Relaxed structures from a DFT study of acetylacetone (enol) adsorbed on bare RuO2(110)

They can include metastable forms and reference structures, such as a clean host or a free molecule. Learned potentials proposed many of the starting structures, and made any amorphous part.

A slab (C5H8O74Ru36, net moment 9 μB), relaxed in r2SCAN+rVV10 with the first 36 atoms held:
123
Lattice="11.253 0 0 -4.1649 10.4539 0 0 0 30" pbc="T T F"
O 0 0 5
O 8.683 1.742 5
O 6.114 3.484 5
O 3.544 5.227 5
O 0.975 6.969 5
O -1.594 8.711 5
O 2.367 0.725 6.229
Ru 4.341 0.871 6.229
Ru 9.967 0.871 6.229
O 6.316 1.017 6.229
O -0.202 2.467 6.229
Ru 1.772 2.613 6.229
Ru 7.398 2.613 6.229
O 3.747 2.759 6.229
O 8.481 4.21 6.229
Ru -0.797 4.356 6.229
Ru 4.829 4.356 6.229
O 1.177 4.501 6.229
O 5.911 5.952 6.229
Ru 2.26 6.098 6.229
Ru 7.886 6.098 6.229
O -1.392 6.244 6.229
O 3.342 7.694 6.229
Ru -0.31 7.84 6.229
Ru 5.316 7.84 6.229
O 7.29 7.986 6.229
O 0.773 9.436 6.229
Ru -2.879 9.582 6.229
Ru 2.747 9.582 6.229
O 4.721 9.728 6.229
O 0 0 7.457
O 8.683 1.742 7.457
O 6.114 3.484 7.457
O 3.544 5.227 7.457
O 0.975 6.969 7.457
O -1.594 8.711 7.457
O 4.335 0.859 8.104
O 1.766 2.6 8.109
O -0.803 4.342 8.107
O 7.876 6.086 8.102
O 5.307 7.831 8.1
O 2.739 9.572 8.101
Ru 3.05 1.737 9.336
Ru 0.483 3.478 9.34
Ru 9.172 5.214 9.331
Ru 6.593 6.961 9.322
Ru 4.025 8.703 9.328
Ru 1.458 10.445 9.327
O 1.97 0.137 9.395
O 6.702 1.586 9.367
Ru 8.674 1.732 9.41
O -0.599 1.88 9.394
O 4.136 3.33 9.373
Ru 6.11 3.469 9.418
O 8.083 3.62 9.397
O 1.564 5.072 9.357
Ru 3.537 5.215 9.415
O 5.512 5.361 9.401
O -1.004 6.813 9.366
Ru 0.969 6.957 9.411
O 2.944 7.106 9.386
O 7.679 8.554 9.361
Ru -1.603 8.7 9.411
O 0.374 8.847 9.397
O 5.105 10.297 9.37
Ru 7.083 10.442 9.4
O 4.347 0.873 10.569
O 1.8 2.632 10.585
O -0.796 4.372 10.575
O 7.881 6.1 10.556
O 5.311 7.838 10.571
O 2.746 9.579 10.574
O 8.621 1.702 11.337
O 3.5 5.186 11.346
O 0.959 6.918 11.341
O 7.06 10.381 11.313
O 6.058 3.432 11.38
O -1.606 8.648 11.361
Ru 4.335 0.834 12.422
O -0.251 2.429 12.382
Ru 7.844 6.082 12.407
Ru 5.283 7.808 12.421
Ru 2.725 9.55 12.425
O 2.37 0.672 12.52
Ru 9.944 0.839 12.489
Ru 1.708 2.551 12.457
O 8.417 4.208 12.514
Ru -0.851 4.313 12.459
Ru 7.338 2.638 12.619
O 1.123 4.423 12.614
O 5.879 5.947 12.62
O -1.45 6.191 12.622
O 3.324 7.676 12.616
O 0.779 9.415 12.629
Ru -2.841 9.524 12.592
O 6.31 0.984 12.687
O 3.682 2.686 12.7
Ru 4.762 4.328 12.703
Ru 2.217 6.04 12.671
Ru -0.312 7.777 12.689
O 7.255 7.966 12.657
O 4.695 9.693 12.661
O 6.045 3.516 13.8
O 3.487 5.199 13.832
O 0.963 6.913 13.824
O -1.546 8.667 13.789
O -0.049 0.157 13.916
O 9.016 1.773 13.998
O -0.908 4.23 14.536
O 1.144 2.07 14.634
C 0.057 1.073 14.92
H 1.956 1.687 14.991
C 9.911 1.904 15.069
C -1.006 3.355 15.388
H 9.44 1.486 15.97
H -2.811 10.238 16.01
C 0.45 0.368 16.204
H 6.748 10.128 16.487
C -0.835 3.734 16.819
H -0.315 4.686 16.894
H 0.633 1.061 17.024
H 9.422 3.827 17.266
H -0.312 2.958 17.377

A slab (C5H8O74Ru36, net moment 9.2 μB), relaxed in r2SCAN+rVV10 with the first 36 atoms held:
123
Lattice="11.253 0 0 -4.1649 10.4539 0 0 0 30" pbc="T T F"
O 0 0 5
O 8.683 1.742 5
O 6.114 3.484 5
O 3.544 5.227 5
O 0.975 6.969 5
O -1.594 8.711 5
O 2.367 0.725 6.229
Ru 4.341 0.871 6.229
Ru 9.967 0.871 6.229
O 6.316 1.017 6.229
O -0.202 2.467 6.229
Ru 1.772 2.613 6.229
Ru 7.398 2.613 6.229
O 3.747 2.759 6.229
O 8.481 4.21 6.229
Ru -0.797 4.356 6.229
Ru 4.829 4.356 6.229
O 1.177 4.501 6.229
O 5.911 5.952 6.229
Ru 2.26 6.098 6.229
Ru 7.886 6.098 6.229
O -1.392 6.244 6.229
O 3.342 7.694 6.229
Ru -0.31 7.84 6.229
Ru 5.316 7.84 6.229
O 7.29 7.986 6.229
O 0.773 9.436 6.229
Ru -2.879 9.582 6.229
Ru 2.747 9.582 6.229
O 4.721 9.728 6.229
O 0 0 7.457
O 8.683 1.742 7.457
O 6.114 3.484 7.457
O 3.544 5.227 7.457
O 0.975 6.969 7.457
O -1.594 8.711 7.457
O 4.33 0.863 8.104
O 1.767 2.609 8.108
O -0.799 4.355 8.103
O 7.885 6.095 8.102
O 5.315 7.833 8.101
O 2.746 9.572 8.099
Ru 5.607 0 9.326
Ru 3.058 1.733 9.345
Ru 0.491 3.477 9.334
Ru -2.083 5.225 9.328
Ru 6.6 6.966 9.33
Ru 4.029 8.707 9.322
O 1.97 0.143 9.392
O 6.702 1.591 9.358
Ru 8.674 1.739 9.409
O -0.603 1.887 9.385
O 4.14 3.332 9.368
Ru 6.113 3.478 9.411
O 8.087 3.629 9.377
O 1.571 5.075 9.374
Ru 3.545 5.22 9.411
O 5.52 5.368 9.382
O -1.001 6.817 9.378
Ru 0.973 6.962 9.416
O 2.948 7.109 9.388
O 7.678 8.562 9.38
Ru -1.599 8.705 9.424
O 0.376 8.851 9.388
O 5.104 10.306 9.364
Ru 7.079 10.451 9.407
O 4.371 0.878 10.564
O 1.766 2.637 10.586
O -0.794 4.36 10.573
O 7.888 6.098 10.575
O 5.319 7.84 10.574
O 2.744 9.589 10.556
O 8.644 1.732 11.339
O 6.12 3.465 11.338
O 3.554 5.205 11.333
O -1.605 8.67 11.343
O 7.02 10.439 11.33
O 0.974 6.929 11.357
O 2.344 0.699 12.387
Ru -0.796 4.345 12.427
Ru 7.887 6.087 12.426
Ru 5.317 7.829 12.427
Ru 2.741 9.566 12.404
Ru 4.311 0.84 12.547
Ru 1.772 2.573 12.479
O 3.744 2.719 12.546
O -0.21 2.48 12.588
O 8.492 4.22 12.626
Ru 4.826 4.331 12.645
O 1.169 4.454 12.648
O 5.928 5.958 12.626
O 3.359 7.696 12.607
Ru -0.276 7.824 12.611
O 7.289 7.966 12.648
O 0.788 9.414 12.566
Ru -2.917 9.6 12.558
O 4.695 9.699 12.639
Ru 9.932 0.886 12.67
O 6.281 0.974 12.694
Ru 7.382 2.596 12.677
Ru 2.273 6.059 12.679
O -1.403 6.235 12.655
O 11.221 0.046 13.751
O 8.669 1.751 13.811
O 6.099 3.465 13.796
O 3.569 5.199 13.794
O 1.029 6.936 13.766
O -1.515 8.92 13.859
O 2.058 2.311 14.539
C 3.792 0.612 14.633
C 3.123 1.864 15.037
C -1.158 9.737 15.002
H -2.988 10.428 15.125
H 4.753 0.568 15.151
H 0.662 8.65 15.419
O -2.325 10.007 15.706
H 4.795 2.894 15.795
C -0.283 8.888 15.904
C 3.767 2.677 16.107
H -0.808 7.961 16.133
H 3.226 3.605 16.27
H -0.093 9.43 16.83
H 3.827 2.09 17.027

A slab (C5H8O74Ru36, net moment 9 μB), relaxed in r2SCAN+rVV10 with the first 36 atoms held:
123
Lattice="11.253 0 0 -4.1649 10.4539 0 0 0 30" pbc="T T F"
O 0 0 5
O 8.683 1.742 5
O 6.114 3.484 5
O 3.544 5.227 5
O 0.975 6.969 5
O -1.594 8.711 5
O 2.367 0.725 6.229
Ru 4.341 0.871 6.229
Ru 9.967 0.871 6.229
O 6.316 1.017 6.229
O -0.202 2.467 6.229
Ru 1.772 2.613 6.229
Ru 7.398 2.613 6.229
O 3.747 2.759 6.229
O 8.481 4.21 6.229
Ru -0.797 4.356 6.229
Ru 4.829 4.356 6.229
O 1.177 4.501 6.229
O 5.911 5.952 6.229
Ru 2.26 6.098 6.229
Ru 7.886 6.098 6.229
O -1.392 6.244 6.229
O 3.342 7.694 6.229
Ru -0.31 7.84 6.229
Ru 5.316 7.84 6.229
O 7.29 7.986 6.229
O 0.773 9.436 6.229
Ru -2.879 9.582 6.229
Ru 2.747 9.582 6.229
O 4.721 9.728 6.229
O 0 0 7.457
O 8.683 1.742 7.457
O 6.114 3.484 7.457
O 3.544 5.227 7.457
O 0.975 6.969 7.457
O -1.594 8.711 7.457
O 4.341 0.872 8.1
O 1.773 2.611 8.1
O -0.804 4.352 8.102
O 7.877 6.095 8.11
O 5.316 7.833 8.111
O 2.75 9.579 8.103
Ru 5.626 -0.001 9.321
Ru 3.057 1.741 9.328
Ru 0.486 3.481 9.322
Ru 9.158 5.229 9.333
Ru 6.598 6.966 9.348
Ru 4.041 8.703 9.336
O 1.977 0.143 9.374
O 6.71 1.592 9.377
Ru 8.684 1.737 9.41
O -0.594 1.884 9.38
O 4.135 3.337 9.38
Ru 6.111 3.48 9.424
O 8.085 3.627 9.388
O 1.563 5.08 9.37
Ru 3.538 5.225 9.41
O 5.515 5.371 9.393
O -1.005 6.821 9.366
Ru 0.969 6.968 9.408
O 2.945 7.114 9.383
O 7.683 8.56 9.371
Ru -1.596 8.708 9.407
O 0.378 8.857 9.372
O 5.117 10.303 9.375
Ru -4.162 10.449 9.408
O 4.342 0.869 10.569
O 1.772 2.612 10.57
O -0.798 4.353 10.555
O 7.899 6.098 10.598
O 5.308 7.846 10.605
O 2.744 9.584 10.558
O 8.696 1.714 11.346
O 6.097 3.448 11.343
O 3.495 5.217 11.34
O 0.945 6.967 11.333
O -1.593 8.704 11.332
O -4.149 10.441 11.33
Ru 4.338 0.859 12.421
Ru 1.767 2.604 12.423
Ru -0.813 4.338 12.402
Ru 2.744 9.568 12.405
O 8.478 4.185 12.547
O 5.889 5.924 12.469
Ru 7.863 6.076 12.498
Ru 5.307 7.81 12.509
O 2.38 0.734 12.624
O 6.306 0.994 12.622
O -0.19 2.471 12.612
Ru 7.423 2.579 12.597
O 3.736 2.737 12.627
Ru 4.788 4.366 12.581
O 1.141 4.473 12.63
O -1.414 6.207 12.619
O 3.323 7.701 12.581
O 7.28 7.957 12.559
O 0.782 9.446 12.619
Ru -2.882 9.562 12.646
O 4.704 9.7 12.606
Ru 9.982 0.841 12.66
Ru 2.224 6.103 12.666
Ru -0.324 7.828 12.658
O 3.497 5.246 13.737
O 8.725 1.707 13.756
O 0.941 6.972 13.802
O -1.602 8.696 13.786
O -4.149 10.43 13.787
O 6.12 3.504 13.895
H 6.537 4.148 14.487
O 7.693 5.992 14.529
O 5.353 7.726 14.524
H -1.101 6.458 15.33
C 8.063 6.832 15.433
C 6.021 8.299 15.446
H 4.944 10.131 15.437
C 7.302 7.913 15.872
C -1.88 6.53 16.092
C 5.31 9.403 16.165
H -1.95 5.552 16.577
H 7.736 8.51 16.662
H 4.437 8.979 16.669
H -1.597 7.281 16.825
H 5.942 9.904 16.895

A slab (C5H8O74Ru36, net moment 9 μB), relaxed in r2SCAN+rVV10 with the first 36 atoms held:
123
Lattice="11.253 0 0 -4.1649 10.4539 0 0 0 30" pbc="T T F"
O 0 0 5
O 8.683 1.742 5
O 6.114 3.484 5
O 3.544 5.227 5
O 0.975 6.969 5
O -1.594 8.711 5
O 2.367 0.725 6.229
Ru 4.341 0.871 6.229
Ru 9.967 0.871 6.229
O 6.316 1.017 6.229
O -0.202 2.467 6.229
Ru 1.772 2.613 6.229
Ru 7.398 2.613 6.229
O 3.747 2.759 6.229
O 8.481 4.21 6.229
Ru -0.797 4.356 6.229
Ru 4.829 4.356 6.229
O 1.177 4.501 6.229
O 5.911 5.952 6.229
Ru 2.26 6.098 6.229
Ru 7.886 6.098 6.229
O -1.392 6.244 6.229
O 3.342 7.694 6.229
Ru -0.31 7.84 6.229
Ru 5.316 7.84 6.229
O 7.29 7.986 6.229
O 0.773 9.436 6.229
Ru -2.879 9.582 6.229
Ru 2.747 9.582 6.229
O 4.721 9.728 6.229
O 0 0 7.457
O 8.683 1.742 7.457
O 6.114 3.484 7.457
O 3.544 5.227 7.457
O 0.975 6.969 7.457
O -1.594 8.711 7.457
O 4.341 0.871 8.1
O 1.775 2.614 8.1
O -0.796 4.363 8.102
O 7.885 6.107 8.11
O 5.323 7.843 8.111
O 2.751 9.581 8.103
Ru 5.627 0 9.321
Ru 3.058 1.742 9.328
Ru 0.49 3.487 9.322
Ru 9.164 5.238 9.333
Ru 6.603 6.973 9.348
Ru 4.043 8.706 9.336
Ru 0 0.006 9.41
O 1.975 0.15 9.38
O 6.708 1.598 9.372
Ru 8.682 1.748 9.408
O -0.597 1.894 9.37
O 4.143 3.337 9.375
Ru 6.116 3.487 9.407
O 8.089 3.636 9.366
O 1.574 5.082 9.38
Ru 3.55 5.226 9.409
O 5.524 5.376 9.371
O -0.998 6.827 9.388
Ru 0.98 6.97 9.41
O 2.955 7.114 9.376
O 7.684 8.569 9.393
Ru -1.592 8.715 9.424
O 0.384 8.858 9.377
O 5.114 10.312 9.383
O 4.344 0.871 10.569
O 1.773 2.613 10.57
O -0.795 4.357 10.555
O 7.891 6.086 10.597
O 5.308 7.846 10.605
O 2.744 9.584 10.559
O -0.009 0.049 11.34
O 8.675 1.771 11.333
O 6.122 3.486 11.332
O 3.562 5.217 11.33
O 1.006 6.969 11.345
O -1.567 8.741 11.342
Ru 4.352 0.879 12.421
Ru 1.78 2.621 12.423
Ru -0.786 4.377 12.402
Ru 2.759 9.59 12.405
Ru 7.898 6.128 12.498
O -1.37 6.256 12.547
Ru 5.341 7.86 12.51
O 7.308 8.018 12.468
O 2.385 0.744 12.628
O 6.311 1.004 12.619
O -0.188 2.511 12.63
O 3.744 2.744 12.624
O 8.508 4.244 12.62
Ru 4.848 4.365 12.646
O 1.178 4.489 12.612
O 5.935 5.973 12.559
O 3.362 7.721 12.606
Ru -0.269 7.831 12.597
O 0.79 9.454 12.622
Ru -2.904 9.617 12.582
O 4.708 9.743 12.582
Ru 9.951 0.902 12.666
Ru 7.405 2.631 12.658
Ru 2.293 6.096 12.66
O 11.218 0.036 13.737
O 8.669 1.772 13.802
O 6.126 3.496 13.786
O 3.573 5.221 13.787
O 1.022 6.944 13.755
O -1.611 8.698 13.895
O 7.913 6.321 14.528
O 5.437 7.846 14.524
H -2.055 8.072 14.487
H 8.377 3.853 15.328
C 7.272 5.663 15.433
C 5.151 7.012 15.443
H 3.053 7.358 15.429
C 5.985 5.966 15.87
C 8.041 4.561 16.09
C 3.859 7.259 16.16
H 8.937 4.985 16.553
H 5.591 5.339 16.658
H 3.937 8.212 16.691
H 7.459 4.031 16.839
H 3.615 6.47 16.867

A slab (C5H8O74Ru36, net moment 5.3 μB), relaxed in rev-vdW-DF2 with the first 36 atoms held:
123
Lattice="11.316 0 0 -4.1882 10.5124 0 0 0 30.168" pbc="T T F"
O 0 0 5.028
O 8.732 1.752 5.028
O 6.148 3.503 5.028
O 3.564 5.256 5.028
O 0.981 7.008 5.028
O -1.603 8.76 5.028
O 2.38 0.729 6.264
Ru 4.365 0.876 6.264
Ru 10.023 0.876 6.264
O 6.351 1.023 6.264
O -0.203 2.481 6.264
Ru 1.782 2.628 6.264
Ru 7.439 2.628 6.264
O 3.768 2.775 6.264
O 8.528 4.234 6.264
Ru -0.802 4.38 6.264
Ru 4.856 4.38 6.264
O 1.184 4.526 6.264
O 5.944 5.985 6.264
Ru 2.273 6.132 6.264
Ru 7.93 6.132 6.264
O -1.4 6.279 6.264
O 3.361 7.737 6.264
Ru -0.312 7.884 6.264
Ru 5.346 7.884 6.264
O 7.331 8.031 6.264
O 0.777 9.489 6.264
Ru -2.895 9.636 6.264
Ru 2.762 9.636 6.264
O 4.747 9.783 6.264
O 0 0 7.499
O 8.732 1.752 7.499
O 6.148 3.503 7.499
O 3.564 5.256 7.499
O 0.981 7.008 7.499
O -1.603 8.76 7.499
O 4.358 0.862 8.162
O 1.776 2.617 8.166
O -0.807 4.367 8.163
O 7.92 6.12 8.159
O 5.334 7.873 8.158
O 2.753 9.623 8.159
O 1.973 0.133 9.444
O 6.745 1.598 9.41
Ru 3.068 1.747 9.383
Ru 8.724 1.742 9.447
O -0.608 1.886 9.443
O 4.166 3.353 9.421
Ru 0.487 3.5 9.384
O 8.126 3.634 9.444
O 1.579 5.108 9.412
Ru 9.223 5.245 9.377
O -1.007 6.859 9.416
Ru 6.628 7 9.372
O 2.954 7.136 9.446
O 7.721 8.61 9.406
Ru 4.047 8.752 9.379
O 5.138 10.363 9.416
Ru 1.465 10.501 9.377
Ru 7.12 10.503 9.442
Ru 6.146 3.487 9.458
Ru 3.559 5.245 9.457
O 5.54 5.381 9.453
Ru 0.974 6.997 9.456
Ru -1.615 8.75 9.453
O 0.367 8.889 9.452
O 4.369 0.876 10.603
O 1.804 2.644 10.619
O -0.803 4.39 10.612
O 7.924 6.133 10.591
O 5.341 7.883 10.608
O 2.761 9.631 10.611
O 8.66 1.705 11.384
O 6.099 3.432 11.426
O 3.526 5.198 11.391
O 0.949 6.952 11.389
O -1.636 8.691 11.408
O 7.096 10.43 11.367
O -0.265 2.431 12.428
O 2.368 0.677 12.544
Ru 4.343 0.822 12.483
Ru 9.986 0.829 12.539
Ru 1.701 2.55 12.513
O 8.471 4.218 12.548
Ru -0.86 4.32 12.519
Ru 7.881 6.095 12.467
Ru 5.302 7.835 12.486
Ru 2.73 9.583 12.488
O 1.125 4.434 12.644
O 5.915 5.96 12.618
O -1.473 6.212 12.647
O 3.336 7.703 12.619
O 0.761 9.463 12.618
O 6.331 0.959 12.707
Ru 7.386 2.624 12.675
O 3.696 2.68 12.712
Ru 4.791 4.326 12.718
Ru 2.224 6.055 12.698
Ru -0.34 7.818 12.701
O 7.277 7.985 12.677
Ru -2.882 9.57 12.651
O 4.71 9.729 12.651
O 6.112 3.497 13.807
O 3.526 5.213 13.833
O 0.957 6.964 13.802
O -1.592 8.742 13.811
O 11.245 0.144 13.989
O 9.058 1.746 14.073
O -0.917 4.247 14.59
O 1.144 2.082 14.689
C 0.049 1.072 14.987
H 1.966 1.706 15.061
C 9.965 1.906 15.141
C -1.035 3.369 15.452
H 9.494 1.487 16.053
H -2.819 10.307 16.092
C 0.456 0.383 16.282
H 6.793 10.196 16.583
C -0.912 3.768 16.889
H -0.434 4.751 16.967
H 0.641 1.095 17.098
H 9.392 3.819 17.326
H -0.355 3.019 17.468

A slab (C5H8O74Ru36, net moment 7 μB), relaxed in vdW-DF2 with the first 36 atoms held:
123
Lattice="11.6063 0 0 -4.2956 10.7821 0 0 0 30.942" pbc="T T F"
O 0 0 5.157
O 8.956 1.797 5.157
O 6.306 3.593 5.157
O 3.655 5.391 5.157
O 1.006 7.188 5.157
O -1.644 8.985 5.157
O 2.441 0.748 6.425
Ru 4.477 0.898 6.425
Ru 10.28 0.898 6.425
O 6.514 1.049 6.425
O -0.208 2.545 6.425
Ru 1.828 2.695 6.425
Ru 7.63 2.695 6.425
O 3.865 2.846 6.425
O 8.747 4.342 6.425
Ru -0.822 4.493 6.425
Ru 4.981 4.493 6.425
O 1.214 4.642 6.425
O 6.097 6.139 6.425
Ru 2.331 6.29 6.425
Ru 8.134 6.29 6.425
O -1.436 6.44 6.425
O 3.447 7.936 6.425
Ru -0.32 8.086 6.425
Ru 5.483 8.086 6.425
O 7.519 8.237 6.425
O 0.797 9.732 6.425
Ru -2.969 9.883 6.425
Ru 2.833 9.883 6.425
O 4.869 10.034 6.425
O 0 0 7.691
O 8.956 1.797 7.691
O 6.306 3.593 7.691
O 3.655 5.391 7.691
O 1.006 7.188 7.691
O -1.644 8.985 7.691
O 4.472 0.887 8.371
O 1.823 2.686 8.377
O -0.826 4.482 8.375
O 8.125 6.28 8.369
O 5.474 8.078 8.369
O 2.827 9.873 8.37
Ru 3.148 1.794 9.629
Ru 0.501 3.592 9.632
Ru 9.461 5.381 9.623
Ru 6.801 7.183 9.618
Ru 4.152 8.978 9.626
Ru 1.506 10.775 9.623
O 2.028 0.141 9.685
O 6.919 1.641 9.659
Ru 8.95 1.789 9.694
O -0.62 1.938 9.686
O 4.271 3.439 9.664
Ru 6.304 3.581 9.697
O 8.338 3.732 9.686
O 1.619 5.239 9.659
Ru 3.651 5.381 9.702
O 5.685 5.527 9.691
O -1.033 7.034 9.659
Ru 1.001 7.179 9.7
O 3.034 7.325 9.686
O 7.921 8.83 9.653
Ru -1.653 8.976 9.693
O 0.383 9.123 9.689
O 5.27 10.628 9.664
Ru 7.305 10.774 9.685
O 4.483 0.9 10.886
O 1.855 2.713 10.905
O -0.822 4.509 10.896
O 8.129 6.293 10.876
O 5.48 8.087 10.894
O 2.835 9.882 10.897
O 8.893 1.759 11.686
O 6.254 3.544 11.706
O 3.622 5.347 11.684
O 0.983 7.142 11.678
O -1.66 8.923 11.693
O 7.284 10.71 11.66
Ru 4.464 0.859 12.807
O -0.255 2.505 12.754
Ru 1.76 2.627 12.842
Ru -0.874 4.44 12.842
Ru 8.097 6.265 12.795
Ru 5.453 8.055 12.815
Ru 2.814 9.85 12.818
O 2.436 0.698 12.884
Ru 10.259 0.869 12.866
O 8.692 4.33 12.886
O 6.507 1.008 13.031
Ru 7.563 2.719 12.996
O 1.16 4.559 12.982
O 6.08 6.137 12.974
Ru 2.29 6.23 13.03
O -1.5 6.379 12.992
O 3.435 7.921 12.972
Ru -0.334 8.031 13.05
O 7.482 8.21 13.005
O 0.799 9.724 12.975
Ru -2.929 9.819 12.975
O 4.846 9.998 12.992
O 3.803 2.76 13.055
Ru 4.925 4.456 13.066
O 6.26 3.605 14.177
O 3.62 5.353 14.188
O 0.983 7.147 14.17
O -1.619 8.958 14.171
O -0.066 0.175 14.367
O 9.33 1.788 14.459
O -0.943 4.315 14.995
O 1.176 2.138 15.097
C 0.038 1.081 15.387
H 1.992 1.762 15.472
C 10.247 1.946 15.541
C -1.035 3.426 15.851
H 9.768 1.54 16.441
H -2.937 10.586 16.507
C 0.447 0.38 16.687
H 6.971 10.464 16.975
C -0.883 3.815 17.303
H -0.434 4.803 17.379
H 0.617 1.084 17.503
H -0.284 3.082 17.847
H 9.731 3.829 17.767

A slab (C5H8O74Ru36, net moment 2.5 μB), relaxed in rev-vdW-DF2 with the first 36 atoms held:
123
Lattice="11.316 0 0 -4.1882 10.5124 0 0 0 30.168" pbc="T T F"
O 0 0 5.028
O 8.732 1.752 5.028
O 6.148 3.503 5.028
O 3.564 5.256 5.028
O 0.981 7.008 5.028
O -1.603 8.76 5.028
O 2.38 0.729 6.264
Ru 4.365 0.876 6.264
Ru 10.023 0.876 6.264
O 6.351 1.023 6.264
O -0.203 2.481 6.264
Ru 1.782 2.628 6.264
Ru 7.439 2.628 6.264
O 3.768 2.775 6.264
O 8.528 4.234 6.264
Ru -0.802 4.38 6.264
Ru 4.856 4.38 6.264
O 1.184 4.526 6.264
O 5.944 5.985 6.264
Ru 2.273 6.132 6.264
Ru 7.93 6.132 6.264
O -1.4 6.279 6.264
O 3.361 7.737 6.264
Ru -0.312 7.884 6.264
Ru 5.346 7.884 6.264
O 7.331 8.031 6.264
O 0.777 9.489 6.264
Ru -2.895 9.636 6.264
Ru 2.762 9.636 6.264
O 4.747 9.783 6.264
O 0 0 7.499
O 8.732 1.752 7.499
O 6.148 3.503 7.499
O 3.564 5.256 7.499
O 0.981 7.008 7.499
O -1.603 8.76 7.499
O 4.367 0.878 8.158
O 1.786 2.632 8.158
O -0.8 4.384 8.161
O 7.929 6.139 8.166
O 5.351 7.886 8.167
O 2.768 9.638 8.161
Ru 5.661 0.003 9.371
O 1.985 0.143 9.426
O 6.754 1.616 9.429
Ru 3.077 1.755 9.377
Ru 8.735 1.756 9.447
O -0.599 1.895 9.421
O 4.171 3.367 9.43
Ru 0.493 3.507 9.372
O 8.129 3.647 9.421
O 1.584 5.122 9.433
Ru 3.567 5.258 9.447
Ru 9.213 5.266 9.381
O 5.548 5.398 9.422
O -1.001 6.873 9.434
Ru 6.638 7.009 9.389
O 2.962 7.15 9.425
O 7.733 8.621 9.436
Ru 4.066 8.755 9.386
O 0.378 8.905 9.423
O 5.153 10.374 9.434
Ru 0.005 0.003 9.455
Ru 6.15 3.506 9.457
Ru 0.981 7.014 9.456
Ru -1.602 8.765 9.451
O 4.371 0.882 10.606
O 1.784 2.626 10.606
O -0.801 4.387 10.592
O 7.93 6.124 10.626
O 5.347 7.89 10.633
O 2.761 9.636 10.596
O 0.001 0.036 11.394
O 8.739 1.77 11.376
O 6.156 3.513 11.388
O 3.576 5.26 11.374
O 1.004 7.021 11.397
O -1.588 8.782 11.387
Ru 4.38 0.89 12.48
Ru 1.792 2.635 12.485
Ru -0.793 4.404 12.467
Ru 7.936 6.162 12.549
O 7.341 8.038 12.546
Ru 2.771 9.646 12.472
O 2.413 0.752 12.646
O 6.354 1.009 12.63
O -0.183 2.529 12.643
O 3.759 2.767 12.63
O 8.565 4.27 12.614
O 1.179 4.514 12.625
O 5.966 6.019 12.602
O -1.398 6.283 12.574
O 3.385 7.776 12.6
Ru 5.374 7.899 12.559
O 0.791 9.524 12.644
O 4.732 9.781 12.596
Ru 10.006 0.901 12.692
Ru 7.468 2.639 12.687
Ru 4.861 4.406 12.68
Ru 2.303 6.139 12.68
Ru -0.299 7.888 12.666
Ru -2.901 9.652 12.657
O 0.002 0.022 13.725
O 6.162 3.521 13.747
O 1 7.016 13.742
O 8.745 1.774 13.848
O 3.572 5.268 13.825
O -1.617 8.751 14.029
O 8.006 6.248 14.598
O 5.313 7.912 14.594
H -2.086 8.07 14.558
C 7.303 5.67 15.518
H 8.34 3.804 15.57
C 5.158 7.079 15.551
H 3.046 7.204 15.796
C 6.002 6.004 15.913
C 8.039 4.596 16.274
C 3.949 7.353 16.41
H 8.963 5.023 16.696
H 5.619 5.404 16.738
H 3.965 8.409 16.719
H 7.441 4.153 17.079
H 3.896 6.709 17.295
